Relaxed point defects in ScSbIrLi (F-43m)

Each is one defect in a periodic cell, named by the atoms that it adds and removes. Nearby atoms may have rearranged, and its site needn't be the most stable one. Unless it was free, the lattice is the bulk crystal's, which may come from another functional.

Sb in place of one Ir atom (Ir12Li13Sb14Sc13, charge -2), loosely relaxed in r2SCAN:
52
Lattice="9.6229 0 -3.2076 3.2076 -9.6229 0 0 3.2076 -9.6229" pbc="T T T"
Ir 8.056 -4.762 -11.317
Ir 7.946 1.577 -11.278
Li 11.052 -4.799 -11.216
Li 8.01 -1.622 -11.203
Sb 6.486 -6.544 -9.911
Sb 3.11 -3.168 -9.711
Sc 3.178 -0.018 -9.683
Sb 6.389 -0.036 -9.68
Sc 9.611 0.027 -9.655
Sc 9.516 -6.449 -9.623
Sc 6.28 -3.299 -9.604
Sb 9.557 -3.206 -9.627
Sc 3.362 -6.191 -9.465
Ir 8.037 -1.526 -8.114
Ir 4.813 1.536 -8.054
Ir 11.104 -4.751 -7.996
Ir 1.554 -1.541 -8.021
Li 4.823 -1.523 -8.005
Li 7.948 1.505 -8.009
Li 1.734 1.679 -7.982
Li 7.98 -4.814 -7.902
Sb 5.303 -5.034 -7.632
Sc 3.246 -3.334 -6.566
Sb 2.946 -6.459 -6.366
Sb 9.615 -6.422 -6.435
Sc 9.583 -3.156 -6.416
Sb 3.169 -0.052 -6.425
Sc 6.4 0.032 -6.406
Sb 9.606 0 -6.446
Sc 6.661 -6.697 -6.163
Sb 6.612 -2.864 -6.195
Ir 11.169 -8.03 -4.886
Li 4.937 -4.821 -4.882
Li 11.17 -4.76 -4.873
Li 1.596 -1.691 -4.9
Ir 4.748 -8.025 -4.81
Ir 8.079 -4.808 -4.779
Ir 4.7 -1.564 -4.787
Li 8.181 -8.141 -4.646
Li 8.264 -1.366 -4.613
Sc 3.153 -6.387 -3.256
Sb 3.168 -3.237 -3.29
Sc 3.165 -0.021 -3.279
Sb 6.411 -6.413 -3.194
Sc 9.63 -6.366 -3.227
Sc 6.438 -3.206 -3.241
Sb 9.629 -3.161 -3.185
Sb 6.435 -0.018 -3.198
Li 4.793 -8.029 -1.771
Li 4.844 -1.722 -1.77
Ir 4.79 -4.746 -1.714
Ir 1.541 -1.641 -1.691

Sb in place of one Ir atom (Ir12Li13Sb14Sc13, charge -4, atomic moments summing to 1.3 μB), loosely relaxed in r2SCAN:
52
Lattice="9.6229 0 -3.2076 3.2076 -9.6229 0 0 3.2076 -9.6229" pbc="T T T"
Ir 8.017 -4.836 -11.357
Li 11.014 -4.924 -11.256
Li 8.054 -1.665 -11.294
Ir 7.882 1.564 -11.195
Sc 6.335 -3.275 -9.841
Sb 3.043 -3.196 -9.769
Sb 6.41 -6.58 -9.744
Sb 9.52 -3.264 -9.659
Sc 3.191 -0.122 -9.681
Sb 6.351 -0.088 -9.672
Sc 9.55 -0.037 -9.671
Sc 9.481 -6.475 -9.619
Sc 3.693 -5.898 -9.129
Ir 8.009 -1.598 -8.196
Li 1.552 1.403 -8.152
Ir 1.486 -1.584 -8.056
Li 7.939 1.508 -8.068
Ir 11.068 -4.803 -8.002
Ir 4.808 1.446 -8.026
Li 7.905 -4.561 -7.755
Li 5.044 -1.682 -7.778
Sb 5.319 -4.278 -7.54
Sc 6.309 -6.607 -6.525
Sb 9.52 -6.465 -6.482
Sc 3.007 -3.296 -6.511
Sb 3.149 -0.095 -6.463
Sb 3.053 -6.537 -6.404
Sc 9.639 -3.166 -6.388
Sb 9.568 -0.052 -6.444
Sc 6.437 0.029 -6.386
Sb 7.019 -2.586 -5.783
Ir 11.169 -8.002 -4.939
Li 11.146 -4.853 -4.926
Li 5.067 -4.557 -4.93
Li 1.538 -1.617 -4.864
Ir 4.768 -8.138 -4.817
Li 7.97 -8.077 -4.826
Ir 8.001 -4.991 -4.841
Ir 4.62 -1.612 -4.827
Li 8.605 -1.016 -4.219
Sb 6.351 -6.466 -3.308
Sc 9.578 -6.463 -3.287
Sc 3.143 -6.419 -3.334
Sb 3.16 -3.266 -3.299
Sb 9.559 -3.251 -3.253
Sc 6.444 -3.194 -3.163
Sc 3.146 -0.066 -3.246
Sb 6.371 -0.047 -3.248
Li 4.695 -8.066 -1.806
Ir 4.788 -4.806 -1.76
Ir 1.6 -1.697 -1.663
Li 4.767 -1.689 -1.704

Sb in place of one Ir atom (Ir12Li13Sb14Sc13, charge -6), loosely relaxed in r2SCAN:
52
Lattice="9.6229 0 -3.2076 3.2076 -9.6229 0 0 3.2076 -9.6229" pbc="T T T"
Ir 7.957 1.586 -11.38
Ir 8.195 -4.747 -11.291
Li 7.835 -1.858 -11.053
Li 11.338 -5.057 -10.965
Sb 6.548 -6.401 -9.751
Sb 3.162 -3.097 -9.765
Sb 9.711 -3.145 -9.691
Sb 6.418 -0.079 -9.702
Sc 3.198 0.178 -9.683
Sc 9.574 -6.499 -9.607
Sc 9.576 -0.025 -9.645
Sc 5.998 -3.543 -9.286
Sb 12.308 -6.924 -9.106
Li 8.186 -4.633 -8.172
Li 4.68 -1.419 -8.185
Ir 8.126 -1.529 -8.069
Ir 11.193 -4.635 -8.02
Ir 1.629 -1.382 -8.023
Ir 4.929 1.511 -7.977
Li 1.394 1.735 -7.802
Sb 4.39 -5.228 -7.657
Li 7.65 1.233 -7.738
Sb 9.644 -6.351 -6.453
Sc 6.632 -6.299 -6.501
Sc 3.319 -3.007 -6.506
Sb 9.663 0.036 -6.489
Sb 6.513 -3.156 -6.425
Sc 9.636 -3.136 -6.442
Sc 6.346 -0.14 -6.362
Sb 3.212 0.107 -6.417
Ir 11.139 -8.09 -4.975
Li 4.605 -5.042 -4.941
Ir 4.977 -7.97 -4.783
Li 8.102 -7.966 -4.794
Ir 8.204 -4.827 -4.76
Li 11.215 -4.647 -4.848
Li 1.649 -1.582 -4.814
Li 8.077 -1.595 -4.82
Ir 4.753 -1.481 -4.718
Sb 3.229 -3.189 -3.287
Sc 6.44 -3.23 -3.326
Sc 3.13 -6.409 -3.177
Sb 6.462 -6.379 -3.21
Sc 9.748 -6.373 -3.197
Sb 9.645 -3.139 -3.202
Sc 3.27 0.044 -3.208
Sb 6.475 0.048 -3.223
Li 4.87 -8.025 -1.787
Ir 1.574 -1.582 -1.752
Li 4.926 -1.649 -1.773
Ir 4.802 -4.666 -1.736
Sc 0.024 0.056 -0.199

Sb in place of one Ir atom (Ir12Li13Sb14Sc13, charge +1, atomic moments summing to 0.7 μB), relaxed in r2SCAN:
52
Lattice="9.6229 0 -3.2076 3.2076 -9.6229 0 0 3.2076 -9.6229" pbc="T T T"
Ir 8.042 -4.816 -11.275
Li 8.147 -1.489 -11.302
Ir 7.942 1.552 -11.298
Li 11.043 -4.823 -11.242
Sb 6.566 -6.637 -9.817
Sc 6.624 -3.034 -9.809
Sb 2.947 -3.149 -9.72
Sc 9.573 -6.468 -9.609
Sb 9.618 -3.213 -9.616
Sc 3.189 -0.065 -9.643
Sb 6.398 -0.013 -9.631
Sc 9.61 0.029 -9.617
Sc 3.199 -6.302 -9.478
Li 8.021 -4.781 -8.003
Ir 11.137 -4.762 -7.968
Sb 5.284 -4.619 -8.034
Li 4.858 -1.699 -8.03
Ir 1.547 -1.567 -7.976
Ir 8.067 -1.532 -8.044
Li 7.963 1.515 -7.954
Li 1.662 1.562 -8.011
Ir 4.808 1.551 -7.992
Sc 3.124 -3.294 -6.464
Sb 2.994 -6.489 -6.36
Sb 9.595 -6.434 -6.431
Sc 9.617 -3.158 -6.41
Sb 3.192 -0.049 -6.421
Sc 6.394 -0.015 -6.409
Sb 9.649 0.038 -6.399
Sc 6.514 -6.505 -6.346
Sb 6.654 -2.956 -6.154
Ir 11.162 -8.086 -4.854
Li 11.113 -4.765 -4.906
Li 8.046 -8.103 -4.782
Ir 4.822 -8.016 -4.825
Ir 8.031 -4.857 -4.805
Li 4.843 -4.806 -4.848
Li 1.589 -1.608 -4.83
Ir 4.712 -1.648 -4.814
Li 8.225 -1.411 -4.661
Sc 3.166 -6.427 -3.216
Sb 6.396 -6.435 -3.228
Sc 9.561 -6.409 -3.235
Sc 6.417 -3.254 -3.207
Sb 3.174 -3.244 -3.23
Sb 9.633 -3.179 -3.204
Sc 3.177 -0.019 -3.237
Sb 6.39 -0.035 -3.225
Li 4.881 -1.736 -1.761
Ir 4.789 -4.832 -1.625
Ir 1.55 -1.598 -1.604
Li 4.872 -7.979 -1.54

Sb in place of one Ir atom (Ir12Li13Sb14Sc13, charge -1, atomic moments summing to 0.7 μB), loosely relaxed in r2SCAN:
52
Lattice="9.6229 0 -3.2076 3.2076 -9.6229 0 0 3.2076 -9.6229" pbc="T T T"
Ir 8.009 -4.836 -11.288
Li 8.118 -1.557 -11.297
Ir 7.946 1.57 -11.285
Li 11.05 -4.876 -11.237
Sb 6.395 -6.572 -9.753
Sc 6.488 -3.135 -9.813
Sb 3.038 -3.241 -9.701
Sc 3.196 -0.091 -9.654
Sb 6.384 -0.035 -9.658
Sc 9.602 0.007 -9.65
Sc 9.515 -6.467 -9.62
Sb 9.578 -3.225 -9.638
Sc 3.356 -6.226 -9.445
Ir 8.063 -1.534 -8.107
Ir 11.103 -4.793 -8.001
Ir 1.535 -1.586 -8.021
Li 1.652 1.512 -8.026
Ir 4.81 1.524 -8.023
Li 7.961 1.528 -8.03
Li 8.022 -4.711 -7.918
Li 4.93 -1.683 -7.923
Sb 5.4 -4.416 -7.699
Sc 3.109 -3.303 -6.503
Sc 6.485 -6.551 -6.385
Sb 3.029 -6.479 -6.409
Sb 9.584 -6.449 -6.443
Sc 9.638 -3.176 -6.406
Sb 3.183 -0.066 -6.437
Sc 6.405 0.023 -6.411
Sb 9.627 0.015 -6.439
Sb 6.789 -2.803 -5.994
Ir 11.174 -8.067 -4.884
Li 11.155 -4.831 -4.871
Li 4.937 -4.712 -4.903
Li 1.573 -1.633 -4.859
Li 8.035 -8.106 -4.77
Ir 4.792 -8.05 -4.84
Ir 8.066 -4.908 -4.782
Ir 4.666 -1.613 -4.792
Li 8.333 -1.301 -4.546
Sc 3.16 -6.42 -3.273
Sb 6.391 -6.433 -3.259
Sb 3.161 -3.263 -3.265
Sc 9.587 -6.446 -3.234
Sc 6.418 -3.223 -3.173
Sb 9.629 -3.204 -3.213
Sc 3.152 -0.034 -3.246
Sb 6.378 -0.039 -3.225
Li 4.818 -7.997 -1.699
Ir 4.768 -4.816 -1.679
Li 4.775 -1.689 -1.714
Ir 1.561 -1.649 -1.661

Sb in place of one Ir atom (Ir12Li13Sb14Sc13, charge -3, atomic moments summing to 2 μB), loosely relaxed in r2SCAN:
52
Lattice="9.6229 0 -3.2076 3.2076 -9.6229 0 0 3.2076 -9.6229" pbc="T T T"
Ir 8.016 -4.829 -11.335
Li 8.059 -1.64 -11.298
Li 11.027 -4.892 -11.234
Ir 7.903 1.555 -11.227
Sb 6.403 -6.552 -9.752
Sb 3.066 -3.211 -9.757
Sc 6.355 -3.246 -9.826
Sb 9.528 -3.248 -9.653
Sc 3.191 -0.108 -9.68
Sb 6.356 -0.074 -9.671
Sc 9.566 -0.029 -9.67
Sc 9.494 -6.471 -9.622
Sc 3.585 -6.006 -9.226
Ir 8.018 -1.578 -8.173
Li 1.592 1.428 -8.102
Li 7.942 1.51 -8.063
Ir 11.068 -4.799 -8.003
Ir 1.512 -1.591 -8.05
Ir 4.807 1.47 -8.034
Li 7.938 -4.629 -7.825
Li 4.983 -1.679 -7.833
Sb 5.317 -4.315 -7.546
Sc 6.364 -6.6 -6.473
Sb 9.536 -6.463 -6.471
Sc 3.017 -3.276 -6.479
Sb 3.16 -0.085 -6.454
Sb 3.048 -6.52 -6.409
Sc 9.634 -3.173 -6.394
Sc 6.421 0.026 -6.397
Sb 9.583 -0.023 -6.445
Sb 6.92 -2.678 -5.872
Ir 11.163 -8.021 -4.924
Li 11.144 -4.851 -4.906
Li 5.011 -4.609 -4.904
Ir 4.777 -8.117 -4.824
Li 7.994 -8.09 -4.804
Ir 8.028 -4.962 -4.818
Li 1.533 -1.607 -4.849
Ir 4.637 -1.604 -4.807
Li 8.512 -1.108 -4.324
Sb 6.364 -6.455 -3.297
Sc 9.589 -6.459 -3.269
Sc 3.141 -6.418 -3.325
Sb 3.153 -3.263 -3.285
Sc 6.434 -3.199 -3.169
Sb 9.585 -3.235 -3.233
Sc 3.147 -0.054 -3.245
Sb 6.378 -0.036 -3.236
Li 4.731 -8.035 -1.791
Ir 4.786 -4.802 -1.747
Ir 1.581 -1.682 -1.668
Li 4.765 -1.682 -1.706

Sb in place of one Ir atom (Ir12Li13Sb14Sc13, charge -5, atomic moments summing to 0.7 μB), loosely relaxed in r2SCAN:
52
Lattice="9.6229 0 -3.2076 3.2076 -9.6229 0 0 3.2076 -9.6229" pbc="T T T"
Ir 8.029 -4.829 -11.378
Li 8.055 -1.676 -11.299
Li 11.02 -4.94 -11.248
Ir 7.868 1.577 -11.184
Sc 6.302 -3.297 -9.861
Sb 3.085 -3.256 -9.768
Sb 6.411 -6.553 -9.739
Sb 9.511 -3.266 -9.66
Sc 3.196 -0.145 -9.678
Sb 6.356 -0.1 -9.679
Sc 9.551 -0.035 -9.677
Sc 9.466 -6.468 -9.607
Sc 3.717 -5.897 -9.093
Ir 8.017 -1.584 -8.183
Li 1.565 1.391 -8.169
Ir 1.474 -1.581 -8.06
Li 7.934 1.504 -8.079
Ir 11.039 -4.794 -7.985
Ir 4.806 1.425 -8.028
Li 5.053 -1.677 -7.764
Li 7.893 -4.521 -7.731
Sb 5.31 -4.251 -7.531
Sc 6.285 -6.606 -6.555
Sb 9.505 -6.463 -6.488
Sc 2.973 -3.309 -6.531
Sb 3.148 -0.11 -6.465
Sb 3.072 -6.535 -6.4
Sc 9.649 -3.164 -6.373
Sb 9.566 -0.055 -6.448
Sc 6.433 0.034 -6.387
Sb 7.031 -2.581 -5.777
Ir 11.158 -7.992 -4.963
Li 11.169 -4.874 -4.913
Li 5.08 -4.535 -4.926
Li 1.538 -1.622 -4.867
Ir 4.775 -8.158 -4.807
Li 7.96 -8.07 -4.836
Ir 8.001 -4.988 -4.837
Ir 4.631 -1.597 -4.81
Li 8.619 -1.002 -4.205
Sc 3.142 -6.415 -3.351
Sb 6.345 -6.468 -3.319
Sc 9.592 -6.465 -3.291
Sb 3.16 -3.264 -3.311
Sb 9.561 -3.255 -3.256
Sb 6.373 -0.04 -3.252
Sc 6.45 -3.182 -3.162
Sc 3.15 -0.066 -3.24
Li 4.675 -8.088 -1.804
Ir 4.792 -4.79 -1.784
Ir 1.611 -1.692 -1.657
Li 4.759 -1.688 -1.694

Sc in place of one Li atom (Ir27Li26Sb27Sc28, charge +2), relaxed in r2SCAN:
108
Lattice="-9.6229 0 9.6229 0 9.6229 9.6229 -9.6229 9.6229 0" pbc="T T T"
Sc 0.001 0.001 0.001
Sc -3.21 3.218 0.009
Sc -6.41 6.418 0.012
Li -1.602 1.609 1.605
Li -4.809 4.815 1.617
Li -8.014 8.022 1.607
Sc -3.211 0.017 3.212
Sc -6.413 3.216 3.209
Sb -3.207 3.208 3.21
Sc -0.008 3.219 3.211
Sc -9.611 6.418 3.213
Sb -6.411 6.412 3.211
Sb -9.622 9.622 3.21
Sc -6.41 9.62 3.212
Li -4.809 1.623 4.812
Li -8.007 4.816 4.813
Ir -4.81 4.803 4.814
Li -1.614 4.816 4.812
Li -11.205 8.042 4.815
Ir -8.016 8.009 4.809
Li -4.809 8.011 4.812
Ir -11.226 11.22 4.809
Li -8.035 11.213 4.815
Sc -6.41 0.018 6.411
Sc -9.614 3.218 6.413
Sb -6.412 3.208 6.415
Sc -3.208 3.217 6.414
Sb -9.613 6.411 6.414
Sc -6.413 6.421 6.414
Sb -3.208 6.412 6.414
Sc -0.01 6.418 6.41
Sb -12.832 9.632 6.413
Sc -9.622 9.631 6.42
Sb -6.41 9.614 6.413
Sc -3.211 9.621 6.411
Sb -9.629 12.834 6.412
Sc -12.779 6.471 6.466
Sc -6.463 12.786 6.465
Li -8.018 1.608 8.021
Li -11.206 4.821 8.039
Ir -8.017 4.8 8.021
Li -4.81 4.816 8.008
Li -14.427 8.043 8.039
Ir -11.222 8.016 8.025
Li -8.017 8.025 8.02
Ir -4.806 8.009 8.019
Li -1.605 8.022 8.017
Ir -14.438 11.22 8.021
Li -11.223 11.231 8.021
Ir -8.022 11.217 8.025
Li -4.812 11.214 8.037
Ir -11.227 14.432 8.019
Li -8.036 14.436 8.039
Sb -9.622 3.206 9.624
Sc -6.411 3.218 9.614
Sb -12.832 6.411 9.632
Sc -9.622 6.429 9.623
Sb -6.411 6.412 9.616
Sc -3.211 6.418 9.613
Sb -16.036 9.622 9.624
Sc -12.825 9.632 9.623
Sb -9.621 9.623 9.624
Sc -6.42 9.631 9.623
Sb -3.207 9.621 9.624
Sb -12.833 12.833 9.616
Sc -9.622 12.835 9.623
Sb -6.41 12.833 9.633
Sb -9.621 16.035 9.624
Ir -11.227 4.8 11.23
Li -8.036 4.82 11.208
Ir -14.438 8.009 11.231
Li -11.225 8.025 11.228
Ir -8.021 8.016 11.226
Li -4.812 8.042 11.208
Ir -17.651 11.208 11.22
Li -14.428 11.213 11.208
Ir -11.223 11.217 11.226
Li -8.018 11.231 11.226
Ir -4.806 11.22 11.229
Li -11.206 14.436 11.209
Ir -8.016 14.432 11.231
Ir -11.218 17.641 11.221
Ir -14.435 14.427 11.275
Sc -12.832 6.421 12.832
Sb -9.629 6.411 12.834
Sc -6.465 6.473 12.778
Sb -12.832 9.614 12.835
Sc -9.622 9.631 12.826
Sb -6.41 9.631 12.835
Sb -16.084 12.78 12.783
Sc -12.781 12.788 12.783
Sb -9.613 12.833 12.835
Sb -12.781 16.083 12.785
Ir -11.228 8.009 14.441
Li -8.035 8.043 14.431
Li -11.206 11.213 14.431
Ir -8.017 11.22 14.442
Ir -14.434 11.272 14.437
Ir -17.59 14.427 14.435
Sc -14.438 14.446 14.437
Ir -11.272 14.427 14.439
Ir -14.433 17.592 14.437
Sb -9.622 9.621 16.039
Sb -12.781 12.781 16.087
Sb -16.085 16.087 16.088
Ir -14.431 14.428 17.596
Ir -11.217 11.208 17.655
Ir -17.65 17.642 17.654

Ir in place of one Li atom (Ir28Li26Sb27Sc27, charge +2), relaxed in r2SCAN:
108
Lattice="-9.6229 0 9.6229 0 9.6229 9.6229 -9.6229 9.6229 0" pbc="T T T"
Li -1.601 1.61 1.605
Li -4.808 4.818 1.611
Li -8.016 8.024 1.605
Sc -3.206 0.011 3.21
Sc -6.413 3.216 3.208
Sb -3.206 3.209 3.21
Sc -9.619 6.42 3.21
Sb -6.412 6.413 3.21
Sb -9.621 9.62 3.21
Li -4.808 1.619 4.812
Li -8.009 4.817 4.813
Ir -4.809 4.802 4.814
Li -1.609 4.817 4.811
Li -11.213 8.031 4.819
Ir -8.016 8.009 4.814
Li -4.808 8.017 4.812
Ir -11.225 11.222 4.814
Li -8.027 11.218 4.82
Sc -6.411 0.012 6.415
Sc -9.619 3.218 6.413
Sb -6.411 3.209 6.416
Sc -3.206 3.216 6.415
Sc -12.827 6.421 6.418
Sb -9.624 6.415 6.421
Sc -6.411 6.421 6.414
Sb -3.207 6.413 6.415
Sb -12.829 9.617 6.416
Sc -9.622 9.631 6.418
Sb -6.416 9.623 6.419
Sb -9.617 12.828 6.416
Li -8.016 1.61 8.019
Li -11.214 4.822 8.03
Ir -8.015 4.802 8.021
Li -4.808 4.817 8.013
Li -14.425 8.033 8.03
Ir -11.223 8.016 8.023
Li -8.016 8.023 8.022
Ir -4.809 8.01 8.02
Li -1.602 8.024 8.02
Ir -14.432 11.222 8.021
Li -11.225 11.23 8.019
Ir -8.018 11.22 8.022
Li -4.815 11.221 8.03
Ir -11.224 14.425 8.021
Li -8.026 14.431 8.03
Sc -9.621 0.007 9.623
Sc -12.831 3.219 9.624
Sb -9.621 3.207 9.624
Sc -6.41 3.218 9.622
Sc -16.035 6.421 9.624
Sb -12.825 6.415 9.619
Sc -9.621 6.425 9.624
Sb -6.413 6.414 9.63
Sc -3.206 6.421 9.622
Sb -16.035 9.62 9.623
Sc -12.826 9.632 9.623
Sb -9.62 9.621 9.625
Sc -6.415 9.631 9.624
Sb -3.205 9.619 9.626
Sb -12.827 12.828 9.627
Sc -9.621 12.832 9.623
Sb -6.414 12.828 9.622
Sb -9.621 16.035 9.624
Ir -11.226 4.802 11.23
Li -8.024 4.821 11.218
Ir -14.432 8.009 11.231
Li -11.222 8.023 11.228
Ir -8.018 8.015 11.229
Li -4.812 8.032 11.219
Ir -17.648 11.212 11.221
Li -14.424 11.22 11.217
Ir -11.224 11.22 11.228
Li -8.015 11.229 11.229
Ir -4.808 11.223 11.229
Li -11.212 14.431 11.219
Ir -8.017 14.425 11.23
Ir -11.218 17.638 11.223
Ir -14.433 14.429 11.292
Sc -9.622 3.217 12.833
Sc -12.83 6.421 12.832
Sb -9.616 6.413 12.831
Sc -6.414 6.42 12.83
Sc -16.034 9.629 12.834
Sb -12.825 9.624 12.829
Sc -9.62 9.631 12.829
Sb -6.411 9.617 12.833
Sb -16.071 12.788 12.797
Sc -12.831 12.836 12.835
Sb -9.622 12.827 12.832
Sb -12.79 16.07 12.797
Ir -11.226 8.009 14.437
Li -8.025 8.031 14.431
Li -11.214 11.22 14.429
Ir -8.016 11.222 14.438
Ir -14.432 11.27 14.437
Ir -17.579 14.428 14.435
Ir -14.432 14.437 14.435
Ir -11.281 14.428 14.441
Ir -14.432 17.571 14.437
Sc -9.623 6.421 16.037
Sc -12.832 9.629 16.035
Sb -9.62 9.62 16.039
Sc -16.033 12.835 16.036
Sb -12.792 12.79 16.075
Sb -16.072 16.071 16.077
Ir -14.43 14.429 17.585
Ir -11.217 11.211 17.653
Ir -17.646 17.639 17.651

Ir in place of one Sb atom (Ir28Li27Sb26Sc27, charge +4), relaxed in r2SCAN:
108
Lattice="-9.6229 0 9.6229 0 9.6229 9.6229 -9.6229 9.6229 0" pbc="T T T"
Sc -3.211 3.213 0.002
Sc -6.413 6.418 0.004
Li -1.642 1.612 1.599
Li -4.811 4.82 1.603
Li -8.024 7.985 1.601
Sc -3.213 0.01 3.211
Sc -6.418 3.214 3.209
Sb -3.226 3.208 3.208
Sc -0.041 3.212 3.209
Sc -9.622 6.419 3.214
Sb -6.417 6.395 3.211
Sc -3.213 6.419 3.206
Sb -9.635 9.615 3.206
Sc -6.417 9.586 3.209
Li -4.815 1.613 4.811
Li -8.022 4.82 4.815
Ir -4.807 4.808 4.82
Li -1.645 4.824 4.813
Li -11.228 8.023 4.823
Ir -8.013 8.019 4.807
Li -4.81 7.987 4.817
Ir -11.228 11.226 4.806
Li -7.991 11.262 4.783
Sc -6.416 0.009 6.414
Sc -9.625 3.213 6.417
Sb -6.418 3.208 6.4
Sc -3.214 3.208 6.411
Sb -9.63 6.415 6.426
Sc -6.421 6.419 6.414
Sb -3.206 6.416 6.42
Sb -12.827 9.616 6.421
Sc -9.618 9.634 6.41
Sb -6.412 9.614 6.429
Sb -9.632 12.829 6.425
Sc -6.417 12.834 6.457
Li -8.027 1.611 7.983
Li -11.228 4.829 8.022
Ir -8.016 4.799 8.025
Li -4.813 4.823 7.981
Li -14.426 8.023 8.02
Ir -11.228 8.016 8.022
Li -8.03 8.023 8.022
Ir -4.803 8.008 8.021
Li -1.605 8.024 8.021
Ir -14.441 11.226 8.021
Li -11.228 11.219 8.02
Ir -8.013 11.226 8.02
Ir -11.227 14.436 8.022
Li -4.807 11.233 8.056
Li -8.021 14.446 8.06
Sb -9.629 3.199 9.62
Sc -6.417 3.21 9.585
Sb -12.825 6.415 9.62
Sc -9.618 6.415 9.632
Sb -6.414 6.418 9.623
Sc -19.232 9.642 9.641
Sb -16.043 9.615 9.615
Sc -12.84 9.634 9.631
Sb -9.627 9.615 9.621
Sc -6.419 9.632 9.626
Sb -3.206 9.619 9.623
Sb -12.823 12.829 9.616
Sc -9.62 12.829 9.629
Sb -6.414 12.831 9.643
Sc -12.85 16.026 9.642
Sb -9.626 16.039 9.623
Ir -11.225 4.799 11.235
Ir -14.443 8.019 11.237
Li -11.227 8.023 11.218
Ir -8.017 8.018 11.233
Li -4.81 8.067 11.223
Ir -11.229 11.226 11.236
Li -8.019 11.235 11.229
Ir -4.807 11.214 11.225
Li -11.186 14.445 11.227
Ir -8.026 14.431 11.224
Ir -11.226 17.631 11.22
Li -7.985 4.779 11.261
Li -14.465 11.264 11.256
Ir -17.509 11.366 11.364
Ir -14.577 14.298 11.367
Sb -9.625 6.418 12.834
Sc -6.417 6.46 12.832
Sb -12.82 9.613 12.837
Sc -9.623 9.632 12.83
Sb -6.417 9.639 12.833
Ir -16.037 12.823 12.833
Sc -12.792 12.835 12.832
Sb -9.605 12.831 12.835
Sb -12.829 16.042 12.83
Ir -14.57 11.367 14.301
Ir -17.503 14.299 14.298
Ir -11.228 8.008 14.447
Li -8.024 8.065 14.438
Li -11.191 11.233 14.442
Ir -8.025 11.214 14.443
Li -14.467 14.409 14.403
Ir -11.231 14.423 14.433
Ir -14.438 17.642 14.433
Sc -12.849 9.642 16.023
Sb -9.627 9.619 16.043
Sb -12.824 12.822 16.048
Sc -19.231 16.026 16.022
Sb -16.04 16.043 16.043
Sc -12.839 16.039 16.033
Ir -11.227 11.207 17.645
Ir -14.439 14.423 17.64
Ir -17.652 17.631 17.646

One Li vacancy (Ir27Li26Sb27Sc27, charge -1), relaxed in r2SCAN:
107
Lattice="-9.6229 0 9.6229 0 9.6229 9.6229 -9.6229 9.6229 0" pbc="T T T"
Li -1.605 1.607 1.603
Li -4.813 4.816 1.598
Li -8.022 8.024 1.603
Sc -3.21 0.006 3.206
Sc -6.418 3.213 3.207
Sb -3.209 3.205 3.208
Sc -9.626 6.422 3.206
Sb -6.417 6.413 3.208
Sb -9.624 9.621 3.21
Li -4.813 1.602 4.812
Li -8.027 4.816 4.812
Ir -4.813 4.804 4.813
Li -1.599 4.815 4.812
Li -11.24 8.011 4.815
Ir -8.021 8.011 4.815
Li -4.813 8.029 4.811
Ir -11.228 11.218 4.815
Li -8.008 11.243 4.816
Sc -6.419 0.006 6.416
Sc -9.625 3.213 6.416
Sb -6.417 3.205 6.416
Sc -3.21 3.213 6.415
Sb -9.628 6.416 6.419
Sc -6.418 6.422 6.416
Sb -3.209 6.413 6.416
Sb -12.829 9.617 6.419
Sc -9.626 9.628 6.414
Sb -6.419 9.623 6.419
Sb -9.622 12.825 6.42
Li -8.021 1.607 8.02
Li -11.24 4.818 8.007
Ir -8.021 4.804 8.021
Li -4.813 4.815 8.025
Li -14.432 8.011 8.007
Ir -11.236 8.003 8.014
Li -8.02 8.022 8.019
Ir -4.814 8.011 8.021
Li -1.605 8.024 8.02
Ir -14.434 11.219 8.021
Li -11.229 11.231 8.018
Ir -8.015 11.224 8.015
Li -4.817 11.242 8.008
Ir -11.228 14.424 8.021
Li -8.009 14.434 8.008
Sc -9.625 0.005 9.623
Sc -12.832 3.213 9.623
Sb -9.624 3.206 9.624
Sc -6.419 3.213 9.622
Sc -16.042 6.423 9.623
Sb -12.829 6.416 9.622
Sc -9.626 6.419 9.623
Sb -6.419 6.416 9.626
Sc -3.21 6.422 9.623
Sb -16.038 9.621 9.624
Sc -12.834 9.628 9.622
Sb -9.624 9.619 9.624
Sc -6.416 9.628 9.623
Sb -3.21 9.621 9.623
Sb -12.829 12.825 9.626
Sc -9.626 12.836 9.623
Sb -6.419 12.825 9.622
Sb -9.624 16.034 9.624
Ir -11.228 4.804 11.229
Li -8.009 4.819 11.239
Ir -14.434 8.011 11.229
Li -11.229 8.022 11.227
Ir -8.014 8.004 11.236
Li -4.817 8.012 11.239
Ir -17.638 11.225 11.234
Li -14.432 11.243 11.239
Ir -11.234 11.224 11.234
Li -8.02 11.231 11.228
Ir -4.815 11.218 11.228
Ir -14.435 14.426 11.19
Li -11.24 14.434 11.238
Ir -8.021 14.424 11.228
Ir -11.234 17.628 11.234
Sc -9.626 3.212 12.829
Sc -12.833 6.422 12.83
Sb -9.622 6.416 12.829
Sc -16.042 9.629 12.829
Sb -12.829 9.623 12.829
Sc -9.625 9.629 12.832
Sb -6.419 9.617 12.829
Sb -9.627 12.826 12.829
Sb -16.014 12.855 12.857
Sc -12.886 12.891 12.884
Sc -15.985 15.989 12.885
Sb -12.858 16.01 12.857
Ir -11.228 8.011 14.435
Li -8.009 8.012 14.431
Ir -14.437 11.181 14.436
Li -11.239 11.242 14.431
Ir -8.021 11.218 14.434
Ir -17.682 14.426 14.437
Ir -11.191 14.426 14.435
Ir -14.436 17.673 14.437
Sc -9.626 6.423 16.039
Sc -12.832 9.629 16.039
Sb -9.624 9.621 16.038
Sc -15.987 12.891 15.986
Sb -12.858 12.854 16.013
Sb -16.014 16.011 16.013
Sc -12.889 15.989 15.983
Ir -11.234 11.225 17.638
Ir -17.638 17.629 17.638
Ir -14.437 14.427 17.682
